Relaxed surfaces of CuNi2 (Pmmn)

Miller indices refer to the conventional cell with roughly a = 3.5 Å, b = 2.5 Å, c = 7.5 Å. A slab's termination, or an adsorbate's site, needn't be the most stable one. Unless it was free, the lattice is the bulk crystal's, which may come from another functional.

A (001) slab (4 Cu and 8 Ni atoms), relaxed in RPBE:
12
Lattice="2.5329 0 0 0 3.5753 0 0 0 28.1476" pbc="T T F"
Cu 1.9 2.681 7.121
Ni 0.633 0.894 8.363
Ni 1.9 2.681 9.626
Ni 0.633 0.894 10.875
Ni 1.9 2.681 12.101
Cu 0.633 0.894 13.423
Cu 1.9 2.681 14.724
Ni 0.633 0.894 16.047
Ni 1.9 2.681 17.273
Ni 0.633 0.894 18.521
Ni 1.9 2.681 19.785
Cu 0.633 0.894 21.027

A (001) slab with H added as an adsorbate (16 Cu, 1 H and 32 Ni atoms, net moment 0.3 μB), relaxed in RPBE with the first 36 atoms held:
49
Lattice="5.0657 3.5753 0 -5.0657 3.5753 0 0 0 28.1476" pbc="T T F"
Cu -3.166 2.681 5.871
Cu -0.633 2.681 5.871
Cu 1.9 2.681 5.871
Cu -0.633 6.257 5.871
Ni 0.633 0.894 7.113
Ni -1.9 4.469 7.113
Ni 0.633 4.469 7.113
Ni 3.166 4.469 7.113
Ni -3.166 2.681 8.376
Ni -0.633 2.681 8.376
Ni 1.9 2.681 8.376
Ni -0.633 6.257 8.376
Ni 0.633 0.894 9.625
Ni -1.9 4.469 9.625
Ni 0.633 4.469 9.625
Ni 3.166 4.469 9.625
Ni -3.166 2.681 10.851
Ni -0.633 2.681 10.851
Ni 1.9 2.681 10.851
Ni -0.633 6.257 10.851
Cu 0.633 0.894 12.173
Cu -1.9 4.469 12.173
Cu 0.633 4.469 12.173
Cu 3.166 4.469 12.173
Cu -3.166 2.681 13.474
Cu -0.633 2.681 13.474
Cu 1.9 2.681 13.474
Cu -0.633 6.257 13.474
Ni 0.633 0.894 14.797
Ni -1.9 4.469 14.797
Ni 0.633 4.469 14.797
Ni 3.166 4.469 14.797
Ni -3.166 2.681 16.023
Ni -0.633 2.681 16.023
Ni 1.9 2.681 16.023
Ni -0.633 6.257 16.023
Ni 0.633 0.894 17.269
Ni -1.9 4.473 17.258
Ni 0.633 4.469 17.269
Ni 3.166 4.465 17.258
Ni 1.885 2.681 18.513
Ni -0.619 6.257 18.513
Ni -3.154 2.681 18.589
Ni -0.645 2.681 18.589
Cu 0.633 0.894 19.772
H -1.9 2.681 19.773
Cu 3.166 4.385 19.78
Cu 0.633 4.469 19.772
Cu -1.9 4.554 19.78

A (001) slab with H added as an adsorbate (16 Cu, 1 H and 32 Ni atoms, net moment 0.2 μB), relaxed in RPBE with the first 36 atoms held:
49
Lattice="5.0657 3.5753 0 -5.0657 3.5753 0 0 0 28.1476" pbc="T T F"
Cu -3.166 2.681 5.871
Cu -0.633 2.681 5.871
Cu 1.9 2.681 5.871
Cu -0.633 6.257 5.871
Ni 0.633 0.894 7.113
Ni -1.9 4.469 7.113
Ni 0.633 4.469 7.113
Ni 3.166 4.469 7.113
Ni -3.166 2.681 8.376
Ni -0.633 2.681 8.376
Ni 1.9 2.681 8.376
Ni -0.633 6.257 8.376
Ni 0.633 0.894 9.625
Ni -1.9 4.469 9.625
Ni 0.633 4.469 9.625
Ni 3.166 4.469 9.625
Ni -3.166 2.681 10.851
Ni -0.633 2.681 10.851
Ni 1.9 2.681 10.851
Ni -0.633 6.257 10.851
Cu 0.633 0.894 12.173
Cu -1.9 4.469 12.173
Cu 0.633 4.469 12.173
Cu 3.166 4.469 12.173
Cu -3.166 2.681 13.474
Cu -0.633 2.681 13.474
Cu 1.9 2.681 13.474
Cu -0.633 6.257 13.474
Ni 0.633 0.894 14.797
Ni -1.9 4.469 14.797
Ni 0.633 4.469 14.797
Ni 3.166 4.469 14.797
Ni -3.166 2.681 16.023
Ni -0.633 2.681 16.023
Ni 1.9 2.681 16.023
Ni -0.633 6.257 16.023
Ni 0.633 0.889 17.261
Ni -1.899 4.464 17.261
Ni 0.632 4.477 17.268
Ni 3.168 4.477 17.268
Ni -0.624 2.667 18.525
Ni 1.9 2.69 18.502
Ni -0.643 6.243 18.525
Ni -3.166 2.673 18.62
Cu 0.624 0.924 19.782
Cu 0.624 4.424 19.774
Cu 3.175 4.424 19.774
Cu -1.89 4.499 19.782
H -3.166 3.313 20.142

A (001) slab with H added as an adsorbate (16 Cu, 1 H and 32 Ni atoms, net moment 0.2 μB), relaxed in RPBE with the first 36 atoms held:
49
Lattice="5.0657 3.5753 0 -5.0657 3.5753 0 0 0 28.1476" pbc="T T F"
Cu -3.166 2.681 5.871
Cu -0.633 2.681 5.871
Cu 1.9 2.681 5.871
Cu -0.633 6.257 5.871
Ni 0.633 0.894 7.113
Ni -1.9 4.469 7.113
Ni 0.633 4.469 7.113
Ni 3.166 4.469 7.113
Ni -3.166 2.681 8.376
Ni -0.633 2.681 8.376
Ni 1.9 2.681 8.376
Ni -0.633 6.257 8.376
Ni 0.633 0.894 9.625
Ni -1.9 4.469 9.625
Ni 0.633 4.469 9.625
Ni 3.166 4.469 9.625
Ni -3.166 2.681 10.851
Ni -0.633 2.681 10.851
Ni 1.9 2.681 10.851
Ni -0.633 6.257 10.851
Cu 0.633 0.894 12.173
Cu -1.9 4.469 12.173
Cu 0.633 4.469 12.173
Cu 3.166 4.469 12.173
Cu -3.166 2.681 13.474
Cu -0.633 2.681 13.474
Cu 1.9 2.681 13.474
Cu -0.633 6.257 13.474
Ni 0.633 0.894 14.797
Ni -1.9 4.469 14.797
Ni 0.633 4.469 14.797
Ni 3.166 4.469 14.797
Ni -3.166 2.681 16.023
Ni -0.633 2.681 16.023
Ni 1.9 2.681 16.023
Ni -0.633 6.257 16.023
Ni 0.631 0.897 17.263
Ni -1.897 4.473 17.263
Ni 0.631 4.466 17.263
Ni 3.169 4.466 17.263
Ni -3.166 2.681 18.524
Ni -0.667 2.681 18.528
Ni -0.6 6.257 18.528
Ni 1.9 2.681 18.579
Cu 0.631 0.903 19.78
Cu -1.897 4.478 19.78
Cu 0.631 4.46 19.78
Cu 3.169 4.46 19.78
H 1.9 2.681 20.146

A (001) slab with OH added as an adsorbate (16 Cu, 1 H, 32 Ni and 1 O atoms, net moment 0.2 μB), relaxed in RPBE with the first 36 atoms held:
50
Lattice="5.0657 3.5753 0 -5.0657 3.5753 0 0 0 28.1476" pbc="T T F"
Cu -3.166 2.681 5.871
Cu -0.633 2.681 5.871
Cu 1.9 2.681 5.871
Cu -0.633 6.257 5.871
Ni 0.633 0.894 7.113
Ni -1.9 4.469 7.113
Ni 0.633 4.469 7.113
Ni 3.166 4.469 7.113
Ni -3.166 2.681 8.376
Ni -0.633 2.681 8.376
Ni 1.9 2.681 8.376
Ni -0.633 6.257 8.376
Ni 0.633 0.894 9.625
Ni -1.9 4.469 9.625
Ni 0.633 4.469 9.625
Ni 3.166 4.469 9.625
Ni -3.166 2.681 10.851
Ni -0.633 2.681 10.851
Ni 1.9 2.681 10.851
Ni -0.633 6.257 10.851
Cu 0.633 0.894 12.173
Cu -1.9 4.469 12.173
Cu 0.633 4.469 12.173
Cu 3.166 4.469 12.173
Cu -3.166 2.681 13.474
Cu -0.633 2.681 13.474
Cu 1.9 2.681 13.474
Cu -0.633 6.257 13.474
Ni 0.633 0.894 14.797
Ni -1.9 4.469 14.797
Ni 0.633 4.469 14.797
Ni 3.166 4.469 14.797
Ni -3.166 2.681 16.023
Ni -0.633 2.681 16.023
Ni 1.9 2.681 16.023
Ni -0.633 6.257 16.023
Ni 0.629 0.894 17.26
Ni -1.895 4.469 17.26
Ni 0.63 4.471 17.311
Ni 3.169 4.471 17.311
Ni -3.166 2.691 18.502
Ni -0.632 2.688 18.527
Ni 1.9 2.669 18.494
Ni -0.634 6.263 18.527
Cu 0.637 0.899 19.747
Cu -1.903 4.474 19.747
Cu 0.619 4.454 19.882
Cu 3.18 4.454 19.882
O 1.9 4.506 21.387
H 1.9 5.395 21.781
